Relaxed point defects in MgZnAl2Ga2Te2Se6 (P1)

Each is one defect in a periodic cell, named by the atoms that it adds and removes. Nearby atoms may have rearranged, and its site needn't be the most stable one. Unless it was free, the lattice is the bulk crystal's, which may come from another functional.

Mg in place of one Se atom (Al8Ga8Mg5Se23Te8Zn4, charge +2), loosely relaxed in r2SCAN+rVV10:
56
Lattice="8.112 -8.0542 0.0035 8.285 8.0445 0.0019 0.0128 -7.8508 11.0825" pbc="T T T"
Al 8.111 3.908 0.047
Zn 12.304 4.008 0.009
Al 4.007 0.028 0.079
Se 6.028 -3.946 1.457
Te 14.253 -0.062 1.468
Se 2.076 0.099 1.52
Se 10.26 0.089 1.513
Te 10.021 -4.213 1.617
Te 10.173 3.847 1.594
Te 6.062 0.127 1.662
Ga 6.341 2.584 2.633
Mg 14.351 -2.603 2.698
Ga 2.028 -1.924 2.818
Ga 10.103 -1.915 2.826
Ga 6.029 -5.874 2.933
Se 12.314 -5.748 4.001
Se 3.924 -5.89 4.092
Se 4.08 -2.04 4.054
Se 12.207 -2.021 4.136
Se 8.097 -9.992 4.241
Se 8.112 -6.011 4.15
Se 8.096 -1.905 4.168
Se 8.283 2.049 4.157
Mg 4.221 0.159 5.396
Al 3.929 -3.939 5.498
Mg 4.075 -7.922 5.616
Al 7.986 -7.926 5.607
Al 12.126 -3.994 5.566
Zn 8.19 -3.943 5.578
Al 8.087 0.096 5.555
Zn 8.304 3.969 5.65
Se 2.048 -3.814 6.999
Se 10.206 -3.819 6.997
Se 6.201 0.175 7.044
Te 10.107 -8.057 7.085
Se 6.132 -7.873 7.103
Te 6.02 -4.101 7.058
Te 14.224 -4.067 7.11
Te 10.119 -0.079 7.205
Ga 6.097 -1.864 8.323
Ga 6.044 -9.897 8.44
Ga 1.977 -5.813 8.35
Ga 10.141 -5.801 8.391
Se 8.019 -13.803 9.616
Se 8.15 -10.031 9.625
Se 12.153 -9.818 9.668
Se 4.068 -5.896 9.652
Se 12.214 -5.887 9.68
Se 8.041 -5.799 9.656
Se 8.085 -2.038 9.726
Se 3.999 -9.802 9.76
Zn 11.691 -11.88 10.769
Mg 0.162 -7.88 10.95
Al 7.947 -11.911 11.078
Mg 8.218 -7.931 11.059
Al 12.095 -7.851 11.065

Mg in place of one Se atom (Al8Ga8Mg5Se23Te8Zn4, charge +4), loosely relaxed in r2SCAN+rVV10:
56
Lattice="8.112 -8.0542 0.0035 8.285 8.0445 0.0019 0.0128 -7.8508 11.0825" pbc="T T T"
Al 3.947 0.008 0.029
Zn 12.361 3.981 0.012
Te 14.274 0.098 1.379
Se 6.044 -3.878 1.46
Te 6.081 -0.118 1.535
Se 10.277 0.117 1.529
Te 10.009 -4.205 1.58
Se 2.1 0.136 1.554
Te 10.152 3.829 1.564
Ga 2.079 -1.923 2.766
Ga 10.014 -1.918 2.765
Ga 6.027 -5.789 2.927
Mg 14.3 -1.887 3.116
Ga 6.145 1.672 3.281
Se 3.905 -5.864 4.048
Se 4.108 -2.069 4.028
Se 8.115 -6.012 4.136
Se 12.112 -5.854 4.066
Se 12.067 -2.023 4.201
Se 8.06 -1.925 4.175
Se 8.285 1.998 4.207
Se 8.202 -10 4.303
Al 3.929 -3.951 5.491
Mg 4.12 0.013 5.507
Mg 4.032 -7.859 5.608
Al 8.005 -7.889 5.636
Zn 8.181 -3.969 5.57
Al 12.14 -4.002 5.611
Al 8.125 0 5.635
Zn 8.284 3.967 5.722
Se 2.052 -3.826 6.995
Se 10.205 -3.842 6.983
Se 6.179 0.196 7.025
Se 6.104 -7.87 7.063
Te 6.014 -4.113 7.054
Te 14.218 -4.088 7.131
Te 10.067 -8.14 7.163
Te 10.155 -0.087 7.231
Ga 10.219 -5.847 8.312
Ga 6.044 -1.857 8.267
Ga 6.021 -9.872 8.423
Ga 1.986 -5.812 8.358
Se 8.083 -5.753 9.515
Se 8.008 -13.769 9.578
Se 8.114 -9.99 9.621
Se 4.085 -5.902 9.645
Se 8.084 -1.834 9.605
Se 3.967 -9.838 9.738
Se 12.155 -9.81 9.665
Se 12.245 -5.894 9.656
Al 8.664 -3.799 10.609
Zn 11.649 -11.877 10.715
Mg 0.225 -7.784 10.96
Mg 8.316 -7.837 10.99
Al 12.077 -7.847 11.04
Al 7.934 -11.886 11.05

Mg in place of one Se atom (Al8Ga8Mg5Se23Te8Zn4, charge -2), loosely relaxed in r2SCAN+rVV10:
56
Lattice="8.112 -8.0542 0.0035 8.285 8.0445 0.0019 0.0128 -7.8508 11.0825" pbc="T T T"
Al 4.006 0.021 0.028
Mg 8.13 0.049 0.041
Zn 4.017 -4.051 0.098
Al 7.631 4.241 0.188
Zn 4.857 3.861 0.355
Te 10.202 -4.171 1.356
Se 6.09 -3.941 1.435
Te 10.095 3.894 1.446
Te 14.244 -0.064 1.458
Se 2.053 0.06 1.467
Se 10.283 0.056 1.474
Te 5.968 0.212 1.705
Mg 14.495 -2.779 2.479
Ga 10.147 -2.024 2.725
Ga 5.743 2.772 2.67
Ga 2.019 -1.984 2.765
Ga 6.05 -5.875 2.878
Se 3.94 -5.876 4.047
Se 8.124 -6.008 4.126
Se 12.245 -2.115 4.069
Se 4.055 -2.036 4.082
Se 8.157 -1.919 4.123
Se 8.115 -9.97 4.238
Se 11.873 -5.927 4.204
Se 8.181 1.975 4.156
Al 3.931 -3.951 5.496
Al 8.182 0.086 5.528
Mg 12.348 0.058 5.486
Al 8.016 -7.927 5.599
Al 12.039 -4.049 5.566
Zn 8.18 -3.932 5.559
Mg 4.142 0.071 5.566
Zn 8.309 3.896 5.573
Se 6.096 -7.871 7.018
Se 2.037 -3.839 6.973
Se 10.159 -3.784 7.041
Se 6.25 0.168 6.98
Te 6.017 -4.042 7.057
Te 14.203 -4.05 7.054
Te 10.014 -8.029 7.245
Te 10.196 -0.091 7.169
Ga 6.008 -9.88 8.407
Ga 2.056 -5.825 8.385
Ga 6.124 -1.773 8.392
Ga 10.055 -5.728 8.509
Se 8.232 -1.978 9.518
Se 8.038 -13.788 9.584
Se 8.054 -9.95 9.681
Se 12.225 -9.896 9.721
Se 4.06 -5.907 9.692
Se 12.209 -5.877 9.673
Se 4 -9.845 9.758
Se 8.024 -5.65 9.786
Mg 8.419 0.134 10.89
Al 12.107 -7.897 10.982
Al 8.035 -11.898 11.079

Mg in place of one Se atom (Al8Ga8Mg5Se23Te8Zn4, charge -4), relaxed in r2SCAN+rVV10:
56
Lattice="8.112 -8.0542 0.0035 8.285 8.0445 0.0019 0.0128 -7.8508 11.0825" pbc="T T T"
Al 12.139 -0.076 0.032
Al 8.051 4.123 0.024
Mg 0.436 0.026 0.077
Mg 7.846 -0.004 0.107
Zn 4.002 -3.997 0.159
Te 10.126 -4.039 1.428
Se 10.17 0.023 1.418
Se 6.127 4.093 1.432
Se 6.133 -4.078 1.457
Te 14.191 -0.325 1.523
Te 5.405 -0.201 1.489
Te 10.11 4.321 1.647
Ga 7.385 -6.233 1.87
Ga 7.321 1.875 1.978
Mg 10.045 -6.639 2.743
Ga 10.172 -1.858 2.91
Ga 1.982 -1.289 2.988
Se 4.053 -5.865 4.067
Se 12.189 -5.864 4.088
Se 4.052 -2.094 4.232
Se 12.208 -2.034 4.163
Se 8.099 -1.863 4.195
Se 7.943 -9.951 4.336
Se 8.049 -6.022 4.417
Se 8.281 2.053 4.364
Mg 4.064 -7.846 5.502
Al 3.867 -4.076 5.492
Al 12.016 -4.011 5.519
Mg 4.198 0.082 5.481
Al 8.146 0.113 5.647
Zn 8.054 -11.997 5.665
Al 7.971 -8.036 5.724
Zn 8.141 -3.893 5.672
Se 2.001 -3.752 7.013
Se 10.178 -3.796 7.046
Te 5.984 -4.067 7.13
Te 14.124 -4.098 7.101
Se 6.212 0.169 7.074
Te 10.114 -8.043 7.212
Se 6.056 -7.888 7.155
Te 10.194 -0.018 7.235
Ga 5.889 -9.925 8.439
Ga 1.961 -5.714 8.371
Ga 6.109 -1.831 8.423
Ga 10.148 -5.781 8.462
Se 7.977 -13.789 9.584
Se 8.025 -9.919 9.621
Se 12.122 -9.865 9.649
Se 4.008 -5.885 9.622
Se 8.198 -1.89 9.601
Se 3.844 -9.964 9.661
Se 8.095 -5.704 9.696
Se 12.181 -5.881 9.805
Al 7.927 -11.857 10.991
Al 3.3 -7.874 11.017
Zn 4.263 -3.873 11.006

Mg in place of one Se atom (Al8Ga8Mg5Se23Te8Zn4, charge +1, atomic moments summing to 0.5 μB), relaxed in r2SCAN+rVV10:
56
Lattice="8.112 -8.0542 0.0035 8.285 8.0445 0.0019 0.0128 -7.8508 11.0825" pbc="T T T"
Mg 8.165 0.003 0.013
Zn 12.277 4.017 0.03
Al 4.008 0.03 0.095
Al 7.928 4.117 0.072
Se 6.044 -3.951 1.443
Te 14.271 -0.084 1.465
Se 2.056 0.091 1.504
Se 10.27 0.07 1.509
Te 10.124 3.877 1.54
Te 10.055 -4.217 1.585
Te 6.023 0.16 1.701
Mg 14.43 -2.774 2.504
Ga 2.03 -1.943 2.807
Ga 10.137 -1.935 2.829
Ga 6.053 -5.883 2.904
Ga 6.123 2.585 2.85
Se 8.125 -6.028 4.147
Se 3.943 -5.887 4.057
Se 12.256 -2.093 4.089
Se 4.084 -2.042 4.059
Se 8.084 -10.001 4.213
Se 12.103 -5.878 4.152
Se 8.126 -1.916 4.168
Se 8.232 2.023 4.181
Mg 4.105 -7.967 5.521
Al 3.943 -3.948 5.484
Mg 4.169 0.069 5.523
Al 7.998 -7.952 5.603
Zn 8.206 -3.96 5.575
Al 12.094 -4.027 5.587
Al 8.12 0.086 5.562
Zn 8.301 3.97 5.634
Se 2.057 -3.802 6.98
Se 10.193 -3.797 7.026
Se 6.227 0.176 7.039
Se 6.119 -7.867 7.07
Te 6.031 -4.093 7.051
Te 14.222 -4.061 7.107
Te 10.051 -8.062 7.185
Te 10.19 -0.05 7.158
Ga 2.01 -5.8 8.335
Ga 6.188 -1.845 8.33
Ga 6.04 -9.881 8.428
Ga 10.091 -5.767 8.443
Se 8.264 -1.974 9.537
Se 8.048 -13.786 9.597
Se 4.088 -5.902 9.647
Se 8.121 -9.984 9.667
Se 12.231 -9.815 9.675
Se 12.207 -5.88 9.681
Se 8.032 -5.711 9.719
Se 4.009 -9.795 9.766
Zn 11.785 -11.878 10.78
Mg 8.443 0.152 10.906
Al 7.966 -11.901 11.07
Al 12.114 -7.841 11.068

Mg in place of one Se atom (Al8Ga8Mg5Se23Te8Zn4, charge +3, atomic moments summing to 0.5 μB), loosely relaxed in r2SCAN+rVV10:
56
Lattice="8.112 -8.0542 0.0035 8.285 8.0445 0.0019 0.0128 -7.8508 11.0825" pbc="T T T"
Zn 12.347 3.972 0.02
Al 3.969 0.023 0.075
Se 6.047 -3.943 1.457
Te 14.248 -0.093 1.504
Se 10.269 0.093 1.532
Te 10.02 -4.21 1.589
Se 2.074 0.113 1.553
Te 6.052 0.187 1.637
Te 10.138 3.825 1.571
Ga 2.034 -1.927 2.8
Ga 10.051 -1.927 2.809
Ga 6.03 -5.871 2.925
Mg 14.303 -2.547 2.884
Ga 6.144 2.403 3.002
Se 4.101 -2.072 4.008
Se 3.911 -5.873 4.059
Se 12.098 -5.801 4.133
Se 8.111 -6.016 4.15
Se 12.128 -2.037 4.176
Se 8.054 -1.915 4.164
Se 8.256 2.054 4.214
Se 8.128 -10.012 4.265
Mg 4.207 0.058 5.431
Al 3.928 -3.946 5.489
Mg 4.09 -7.898 5.575
Al 7.994 -7.927 5.611
Zn 8.19 -3.953 5.576
Al 12.091 -3.976 5.639
Al 8.084 0.06 5.578
Zn 0.036 -4.059 5.71
Te 6.017 -4.112 7.049
Se 2.07 -3.81 7.022
Se 10.18 -3.826 7.048
Se 6.188 0.19 7.041
Te 10.109 -8.15 7.092
Se 6.126 -7.858 7.087
Te 14.219 -4.055 7.125
Te 10.154 -0.067 7.156
Ga 10.226 -5.883 8.31
Ga 1.983 -5.827 8.349
Ga 6.059 -1.863 8.277
Ga 6.024 -9.868 8.44
Se 8.098 -5.79 9.525
Se 8.012 -13.785 9.592
Se 8.116 -9.977 9.649
Se 4.071 -5.914 9.645
Se 8.118 -1.847 9.595
Se 12.165 -9.817 9.673
Se 12.252 -5.916 9.675
Se 3.984 -9.82 9.781
Al 8.636 -3.825 10.628
Zn 11.679 -11.889 10.733
Mg 0.146 -7.798 11.011
Al 7.949 -11.894 11.055
Mg 8.249 -7.856 11.065
Al 12.104 -7.864 11.079

Mg in place of one Se atom (Al8Ga8Mg5Se23Te8Zn4, charge -1, atomic moments summing to 0.4 μB), relaxed in r2SCAN+rVV10:
56
Lattice="8.112 -8.0542 0.0035 8.285 8.0445 0.0019 0.0128 -7.8508 11.0825" pbc="T T T"
Al 8.066 -4.054 0.026
Al 7.538 4.129 0.027
Mg 8.156 0.029 0.054
Al 4.021 0.074 0.09
Zn 12.246 3.987 0.115
Zn 4.791 4.095 0.143
Te 10.285 -4.153 1.399
Se 6.088 -3.982 1.429
Te 14.252 -0.106 1.419
Te 9.958 3.895 1.408
Se 2.036 0.081 1.481
Se 10.297 0.066 1.497
Te 6.012 0.241 1.736
Mg 14.305 -2.812 2.461
Ga 1.936 -1.988 2.739
Ga 10.159 -1.998 2.767
Ga 6.051 -5.91 2.873
Ga 6.104 2.679 2.962
Se 3.927 -5.901 4.02
Se 4.002 -2.071 4.003
Se 8.125 -6.045 4.112
Se 12.235 -2.081 4.127
Se 8.154 -1.923 4.142
Se 8.026 -10.004 4.199
Se 12.026 -5.894 4.206
Se 8.293 1.984 4.23
Mg 4.074 -7.955 5.536
Al 3.913 -3.962 5.452
Zn 8.174 -3.971 5.535
Mg 4.137 0.032 5.49
Al 7.984 -7.962 5.581
Al 12.062 -4.03 5.603
Al 8.179 0.056 5.581
Zn 8.302 3.956 5.633
Te 5.996 -4.045 7.017
Se 2.061 -3.816 6.98
Se 10.146 -3.807 7.026
Se 6.217 0.196 6.959
Se 6.111 -7.863 7.057
Te 14.21 -4.04 7.114
Te 10.025 -8.062 7.172
Te 10.209 -0.054 7.228
Ga 6.086 -1.765 8.324
Ga 2.08 -5.773 8.424
Ga 6.027 -9.863 8.461
Ga 10.056 -5.772 8.456
Se 8.167 -1.996 9.495
Se 8.062 -13.775 9.603
Se 12.16 -9.859 9.634
Se 8.098 -9.96 9.702
Se 4.109 -5.856 9.731
Se 12.182 -5.872 9.673
Se 7.994 -5.734 9.697
Se 4.026 -9.802 9.829
Mg 8.44 0.121 10.863
Al 12.096 -7.891 10.982

Mg in place of one Se atom (Al8Ga8Mg5Se23Te8Zn4, charge -3, atomic moments summing to 0.6 μB), relaxed in r2SCAN+rVV10:
56
Lattice="8.112 -8.0542 0.0035 8.285 8.0445 0.0019 0.0128 -7.8508 11.0825" pbc="T T T"
Mg 7.951 -0.061 0.047
Al 12.102 -0.031 0.033
Zn 4.027 -3.972 0.14
Mg 0.43 0.055 0.078
Al 8.103 4.143 0.059
Se 6.148 -4.053 1.435
Te 10.14 -4.045 1.414
Se 6.108 4.158 1.39
Te 5.584 -0.253 1.464
Te 14.157 -0.331 1.511
Se 10.133 0.069 1.459
Te 10.155 4.299 1.658
Ga 7.325 -6.24 1.889
Mg 9.995 -6.728 2.575
Ga 6.187 2.034 2.727
Ga 10.157 -1.866 2.902
Ga 1.972 -1.325 3.02
Se 4.078 -5.87 4.039
Se 12.114 -5.919 4.14
Se 12.219 -2.055 4.131
Se 4.081 -2.093 4.217
Se 8.101 -1.89 4.192
Se 8.281 1.975 4.198
Se 7.954 -9.974 4.32
Se 8.111 -6.025 4.39
Mg 4.091 -7.853 5.474
Al 3.919 -4.086 5.473
Al 12.055 -3.966 5.55
Mg 4.201 0.003 5.577
Al 8.178 0.087 5.623
Zn 8.261 4.03 5.578
Al 7.982 -8.034 5.696
Zn 8.17 -3.908 5.667
Se 2.007 -3.782 6.948
Se 6.076 -7.885 7.13
Te 6.024 -4.055 7.139
Te 14.169 -4.127 7.077
Se 10.201 -3.806 7.06
Se 6.259 0.194 7.073
Te 10.095 -8.036 7.233
Te 10.224 -0.02 7.214
Ga 2 -5.716 8.348
Ga 5.94 -9.928 8.406
Ga 6.137 -1.808 8.432
Ga 10.156 -5.78 8.497
Se 8.016 -13.799 9.56
Se 8.08 -9.962 9.576
Se 12.114 -9.801 9.615
Se 4.07 -5.849 9.587
Se 8.23 -1.88 9.628
Se 3.911 -9.918 9.665
Se 12.207 -5.86 9.793
Se 8.111 -5.705 9.793
Zn 4.237 -3.812 10.946
Al 7.948 -11.874 10.976
Al 3.377 -7.797 10.997

Mg in place of one Te atom (Al8Ga8Mg5Se24Te7Zn4, charge +2), relaxed in r2SCAN+rVV10:
56
Lattice="8.112 -8.0542 0.0035 8.285 8.0445 0.0019 0.0128 -7.8508 11.0825" pbc="T T T"
Al 12.091 -0.001 0.071
Al 8.039 -3.829 0.177
Se 6.06 -3.815 1.508
Se 10.198 -0.136 1.529
Se 2.033 0.144 1.45
Te 10.204 3.957 1.539
Se 6.216 4.236 1.463
Te 6.007 -0.058 1.602
Te 14.177 -0.069 1.647
Ga 9.909 -2.387 2.548
Mg 10.03 -5.459 2.55
Ga 5.947 -5.822 2.829
Ga 6.182 2.211 2.792
Ga 1.97 -1.892 2.927
Se 12.039 -2.17 3.925
Se 3.916 -5.825 4.105
Se 12.156 -5.813 4.085
Se 4.075 -1.998 4.07
Se 8.021 -1.893 4.132
Se 8.2 2.107 4.117
Se 8.011 -9.896 4.156
Se 8.031 -5.889 4.2
Mg 12.293 -0.022 5.363
Al 3.915 -3.899 5.523
Mg 4.171 0.073 5.545
Al 8.116 0.108 5.504
Al 8.031 -7.958 5.587
Al 12.114 -3.86 5.552
Zn 16.366 -3.918 5.568
Zn 8.169 -3.778 5.652
Se 6.072 -7.896 6.956
Se 10.223 -3.755 7.016
Se 1.998 -3.716 6.968
Se 6.244 0.264 7.028
Te 5.999 -4.023 7.104
Te 14.232 -4.044 7.106
Te 10.15 0.066 7.141
Te 10.072 -7.985 7.174
Ga 1.965 -5.682 8.349
Ga 6.068 -9.846 8.412
Ga 10.19 -5.712 8.432
Ga 6.13 -1.756 8.35
Se 8.085 -5.655 9.629
Se 8.214 -1.856 9.589
Se 8.182 -9.913 9.677
Se 3.991 -9.784 9.692
Se 12.162 -9.797 9.671
Se 12.243 -5.882 9.74
Se 4.023 -5.843 9.695
Se 8.147 -13.595 9.844
Zn 4.636 -3.796 10.774
Mg 8.238 -7.754 11.038
Mg 16.327 -7.811 11.017
Al 8.148 -3.742 11.048
Zn 4.08 -11.833 11.081
Al 4.005 -7.812 11.078

Mg in place of one Te atom (Al8Ga8Mg5Se24Te7Zn4, charge -2), relaxed in r2SCAN+rVV10:
56
Lattice="8.112 -8.0542 0.0035 8.285 8.0445 0.0019 0.0128 -7.8508 11.0825" pbc="T T T"
Zn 4.026 -3.982 0.032
Mg 8.303 -0.084 0.022
Al 12.081 -0.004 0.052
Al 8.253 -4.244 0.251
Zn 11.711 -3.965 0.426
Se 6.038 -3.877 1.376
Se 2.045 0.153 1.416
Se 6.144 4.203 1.384
Te 10.154 3.948 1.526
Se 10.283 -0.168 1.58
Te 5.982 -0.028 1.572
Te 14.218 -0.029 1.578
Mg 10.029 -5.111 2.168
Ga 10.307 -2.528 2.718
Ga 5.998 -5.781 2.789
Ga 6.13 2.279 2.764
Ga 1.938 -1.871 2.856
Se 12.106 -5.729 4.045
Se 8.092 -5.863 4.14
Se 3.97 -5.824 4.121
Se 4.033 -1.985 4.054
Se 8.088 -1.76 4.148
Se 8.127 2.138 4.15
Se 8.008 -9.862 4.162
Se 12.422 -1.949 4.152
Al 3.914 -3.889 5.518
Al 12.159 -3.788 5.543
Zn 8.119 -3.71 5.546
Al 8.019 0.131 5.538
Mg 4.172 0.15 5.466
Zn 8.055 -11.935 5.578
Mg 4.138 -7.938 5.576
Al 8.028 -7.884 5.566
Se 1.996 -3.807 6.953
Se 10.197 -3.806 6.957
Te 10.093 -8.026 7.131
Se 6.2 -7.828 7.118
Te 14.224 -4.059 7.137
Te 5.996 -4.002 7.094
Te 10.127 0.031 7.08
Se 6.149 0.248 7.063
Ga 1.955 -5.801 8.393
Ga 10.18 -5.752 8.404
Ga 6.019 -1.767 8.436
Ga 6.161 -9.884 8.489
Se 7.954 -13.785 9.53
Se 8.17 -1.935 9.586
Se 4.013 -9.789 9.676
Se 12.214 -5.863 9.729
Se 4.012 -5.81 9.654
Se 8.126 -5.772 9.688
Se 8.197 -10.103 9.772
Se 12.144 -9.834 9.789
Mg 8.268 0.233 10.936
Al 3.994 -7.763 10.992
Al 8.048 -3.808 11.072

Mg in place of one Te atom (Al8Ga8Mg5Se24Te7Zn4, charge -4), loosely relaxed in r2SCAN+rVV10:
56
Lattice="8.112 -8.0542 0.0035 8.285 8.0445 0.0019 0.0128 -7.8508 11.0825" pbc="T T T"
Al 7.999 4.078 0.041
Zn 4.082 -3.993 0.059
Al 12.113 -0.013 0.13
Al 8.452 -3.826 0.21
Zn 11.38 -4.041 0.406
Se 6.086 -3.692 1.296
Se 2.06 0.034 1.442
Se 6.05 4.182 1.377
Te 10.141 3.9 1.53
Se 10.235 -0.243 1.564
Te 6.002 -0.043 1.594
Te 14.243 0.071 1.631
Ga 7.362 -5.666 1.861
Mg 10.06 -5.378 2.346
Ga 9.91 -2.707 2.447
Ga 6.142 2.275 2.774
Ga 1.962 -1.958 2.921
Se 4.044 -5.77 4.026
Se 12.163 -5.809 4.125
Se 4.033 -2.019 4.124
Se 12.175 -2.007 4.091
Se 8.025 -9.881 4.22
Se 8.119 2.095 4.201
Se 7.959 -1.805 4.257
Se 8.22 -5.864 4.381
Mg 12.312 0.177 5.342
Al 3.884 -4.034 5.49
Al 12.136 -3.788 5.533
Mg 4.175 0.094 5.539
Zn 8.064 -11.967 5.627
Al 8.041 -7.882 5.633
Al 7.998 0.098 5.615
Zn 8.109 -3.736 5.692
Se 6.056 -7.783 6.966
Se 2.003 -3.794 6.995
Se 10.232 -3.781 7.034
Te 14.185 -4.024 7.138
Te 10.135 0.032 7.099
Te 10.107 -8.049 7.203
Te 5.94 -4.021 7.165
Se 6.133 0.247 7.164
Ga 6.01 -9.768 8.379
Ga 1.948 -5.795 8.405
Ga 10.193 -5.752 8.432
Ga 5.978 -1.804 8.49
Se 8.081 -9.901 9.525
Se 8.03 -13.65 9.626
Se 8.148 -1.919 9.606
Se 3.918 -9.791 9.663
Se 3.996 -5.84 9.708
Se 8.126 -5.726 9.705
Se 12.209 -5.884 9.781
Se 12.115 -9.846 9.865
Mg 16.35 -7.781 10.947
Al 3.998 -7.812 11.017
Mg 8.296 -7.915 11.059

Mg in place of one Te atom (Al8Ga8Mg5Se24Te7Zn4, charge +1, atomic moments summing to 0.5 μB), relaxed in r2SCAN+rVV10:
56
Lattice="8.112 -8.0542 0.0035 8.285 8.0445 0.0019 0.0128 -7.8508 11.0825" pbc="T T T"
Zn 4.061 -3.977 0.019
Al 3.974 0.041 0.011
Al 8.081 -4.127 0.14
Al 12.106 0.015 0.082
Se 6.185 4.236 1.441
Se 6.06 -3.853 1.464
Se 2.023 0.183 1.46
Te 10.182 3.969 1.541
Se 10.255 -0.137 1.562
Te 14.21 -0.059 1.618
Te 6.007 -0.05 1.6
Mg 9.919 -5.199 2.347
Ga 10.177 -2.39 2.7
Ga 5.943 -5.815 2.828
Ga 6.126 2.225 2.801
Ga 1.949 -1.862 2.903
Se 12.09 -5.742 4.038
Se 3.912 -5.825 4.119
Se 4.053 -1.985 4.064
Se 12.269 -2.022 4.077
Se 8.118 -1.863 4.13
Se 8.151 2.129 4.126
Se 8.001 -9.866 4.168
Se 8.039 -5.868 4.185
Mg 4.107 -7.972 5.51
Al 3.899 -3.888 5.518
Mg 4.157 0.138 5.481
Al 8.106 0.11 5.498
Zn 8.052 -11.936 5.575
Al 8.038 -7.919 5.595
Zn 8.153 -3.763 5.635
Al 12.133 -3.82 5.56
Se 10.212 -3.772 7.008
Se 1.981 -3.737 6.964
Se 6.217 0.266 6.997
Se 6.159 -7.85 7.079
Te 14.218 -4.057 7.121
Te 5.985 -4.021 7.104
Te 10.151 0.045 7.12
Te 10.094 -8.012 7.161
Ga 1.88 -5.722 8.331
Ga 6.108 -1.746 8.332
Ga 10.184 -5.737 8.42
Ga 6.111 -9.874 8.457
Se 7.941 -13.761 9.599
Se 8.194 -1.909 9.574
Se 8.185 -10.049 9.734
Se 3.997 -9.774 9.697
Se 12.157 -9.778 9.666
Se 12.228 -5.869 9.741
Se 3.926 -5.829 9.719
Se 8.103 -5.731 9.667
Zn 4.574 -3.786 10.778
Al 8.122 -3.785 11.046
Mg 8.253 0.217 10.974
Mg 8.291 -7.875 11.072

Mg in place of one Te atom (Al8Ga8Mg5Se24Te7Zn4, charge -1, atomic moments summing to 0.5 μB), relaxed in r2SCAN+rVV10:
56
Lattice="8.112 -8.0542 0.0035 8.285 8.0445 0.0019 0.0128 -7.8508 11.0825" pbc="T T T"
Zn 4.051 -3.961 0.033
Mg 8.306 -0.095 0.03
Al 8.269 -4.248 0.143
Al 12.09 0.028 0.068
Zn 11.723 -3.921 0.285
Se 6.102 -3.888 1.367
Se 2.034 0.17 1.438
Se 6.067 4.181 1.377
Te 10.134 3.965 1.514
Se 10.291 -0.133 1.596
Te 5.99 -0.048 1.593
Te 14.223 -0.045 1.586
Mg 10.005 -5.09 2.204
Ga 10.406 -2.444 2.749
Ga 5.999 -5.792 2.786
Ga 6.113 2.258 2.779
Ga 1.933 -1.867 2.865
Se 12.084 -5.731 4.044
Se 4.035 -1.994 4.046
Se 8.092 -5.856 4.142
Se 3.958 -5.82 4.093
Se 8.168 -1.818 4.133
Se 8.005 -9.859 4.169
Se 12.46 -1.954 4.181
Se 8.119 2.125 4.151
Al 3.904 -3.897 5.506
Mg 4.16 0.139 5.458
Al 8.06 0.098 5.524
Zn 8.053 -11.939 5.582
Mg 4.145 -7.912 5.569
Al 8.044 -7.886 5.571
Al 12.156 -3.803 5.564
Zn 8.123 -3.732 5.588
Se 1.994 -3.809 6.955
Se 10.198 -3.795 6.982
Se 6.164 0.203 7.032
Te 10.1 -8.018 7.141
Se 6.203 -7.814 7.111
Te 14.224 -4.054 7.146
Te 5.978 -4.03 7.096
Te 10.152 0.01 7.096
Ga 1.932 -5.801 8.38
Ga 10.179 -5.746 8.42
Ga 6.007 -1.799 8.426
Ga 6.151 -9.867 8.475
Se 7.925 -13.816 9.512
Se 8.141 -1.949 9.585
Se 8.203 -10.095 9.739
Se 4.015 -9.758 9.686
Se 12.224 -5.851 9.733
Se 3.957 -5.752 9.731
Se 8.116 -5.788 9.693
Se 12.093 -9.803 9.773
Mg 8.271 0.214 10.942
Al 3.991 -7.757 11.038
Al 8.007 -3.822 11.066

Mg in place of one Te atom (Al8Ga8Mg5Se24Te7Zn4, charge -3, atomic moments summing to 0.4 μB), loosely relaxed in r2SCAN+rVV10:
56
Lattice="8.112 -8.0542 0.0035 8.285 8.0445 0.0019 0.0128 -7.8508 11.0825" pbc="T T T"
Al 7.971 4.069 0.038
Al 8.386 -4.069 0.094
Zn 4.072 -3.964 0.079
Zn 11.211 -4.036 0.172
Al 12.1 -0.006 0.162
Se 6.131 -3.699 1.275
Se 5.99 4.168 1.334
Se 2.054 0.095 1.45
Te 10.126 3.945 1.543
Se 10.218 -0.221 1.608
Te 5.986 -0.049 1.602
Te 14.254 0.014 1.637
Ga 7.288 -5.714 1.918
Mg 9.999 -5.234 2.328
Ga 10.095 -2.547 2.784
Ga 6.121 2.284 2.755
Ga 1.949 -1.907 2.922
Se 4.125 -5.749 4.004
Se 12.123 -5.765 4.087
Se 4.029 -1.988 4.112
Se 12.255 -1.992 4.131
Se 8.012 -9.86 4.223
Se 8.003 -1.823 4.244
Se 8.108 2.106 4.17
Se 8.22 -5.862 4.369
Mg 4.07 -7.81 5.363
Mg 12.259 -7.924 5.521
Al 3.897 -4.009 5.463
Zn 8.061 -11.957 5.6
Al 8.053 -7.88 5.646
Al 12.135 -3.809 5.567
Al 8.005 0.118 5.586
Zn 8.116 -3.756 5.707
Se 6.092 -7.816 7.02
Se 2.003 -3.821 6.962
Te 14.201 -4.029 7.142
Se 10.232 -3.787 7.057
Te 10.149 -0.001 7.052
Se 6.133 0.235 7.12
Te 10.113 -8.041 7.221
Te 5.939 -4.012 7.157
Ga 1.957 -5.832 8.348
Ga 6.057 -9.802 8.432
Ga 10.194 -5.758 8.474
Ga 5.977 -1.801 8.484
Se 7.999 -13.757 9.543
Se 8.153 -9.978 9.578
Se 8.148 -1.937 9.593
Se 3.939 -9.782 9.675
Se 3.978 -5.825 9.688
Se 8.117 -5.749 9.721
Se 12.216 -5.878 9.816
Se 12.093 -9.815 9.854
Al 3.988 -7.794 11.027
Mg 8.252 0.225 10.958
Mg 8.286 -7.938 11.079
